Crystal record: Ba4Cl3FAt4 (I-42m)

Ba4Cl3FAt4 was built from CaFAt (P4/nmm; itself a constructed crystal) by replacing 75% of the F by Cl in an ordered pattern, then replacing Ca by Ba.

The geometry is from HSE06+D3 (VASP, 520 eV cutoff) under symmetry constraints. Values from r2SCAN+D3(BJ) (our DFT code) and r2SCAN+rVV10+SOC (our DFT code) follow a separate relaxation.

Computing times, on virtual CPUs of a shared AMD EPYC server
Method | k-points | One run
HSE06+D3 (VASP) | 2×2×2 | not given
r2SCAN+D3(BJ) (our DFT code) | 4×4×4 | 93 s on 2 CPUs
r2SCAN+rVV10+SOC (our DFT code) | 4×4×4 | 92 s on 8 CPUs
SCAN+rVV10 (VASP) | 4×4×4 | not given
DD-RSH-CAM (our DFT code) | 2×2×2 | 2.7 min on 2 CPUs
One run is the wall time to compute the 12-atom cell from scratch, at fixed geometry with those k-points, plus any analysis of its bands, orbitals and charges, which differs between methods. One run of DD-RSH-CAM (our DFT code) leaves out the run for its permittivity. Semilocal runs correct the energies, forces and stresses of HSE06+D3 (VASP) for a coarse k-mesh, and a single run's time leaves them out.

Spin-orbit coupling splits the 6p bands of At by 2 eV or more, so the gaps, masses and densities of states of a method without it are rough. HSE06+D3 (VASP): In tests on layered crystals, this functional mostly had a layer's own lattice within 1%, but put the layers 2 to 3% too far apart. The HSE06+D3 k-mesh is coarse, which can put its gap about 0.1 eV off.

The crystal is tetragonal (I-42m). Its primitive cell in extended XYZ format, in Å:
12
Lattice="-4.9654 4.9654 0 -4.9654 -4.9654 0 4.9654 0 8.6108" pbc="T T T"
Cl 0 0 0
Cl -4.965 0 0
Cl -2.483 -2.483 0
F -2.483 2.483 0
Ba -7.448 -0.183 1.731
Ba -2.483 0.183 1.731
Ba 0.183 2.483 6.88
Ba -0.183 -2.483 6.88
At 2.483 -0.034 5.493
At -2.483 0.034 5.493
At -4.932 -2.483 3.118
At -4.999 2.483 3.118

Property | Method and value
Band gap (eV) | HSE06+D3 gives 4.28, r2SCAN+D3(BJ) gives 3.81, r2SCAN+rVV10+SOC gives 2.90
Formation energy (eV/atom) | r2SCAN+D3(BJ) gives −2.729, r2SCAN+rVV10+SOC gives −2.512
Volume per atom (Å³) | HSE06+D3 gives 35.38, r2SCAN+D3(BJ) gives 35.34, r2SCAN+rVV10+SOC gives 35.19
Harmonic-mean electron mass (m_e) | r2SCAN+D3(BJ) gives 0.492, r2SCAN+rVV10+SOC gives 0.486

In HSE06+D3 the gap is direct; the valence edge is mainly At p.

At 0 K, HSE06+D3 finds a vibration that is very soft or unstable, though rVV10 in our DFT code finds no imaginary vibration at the zone centre.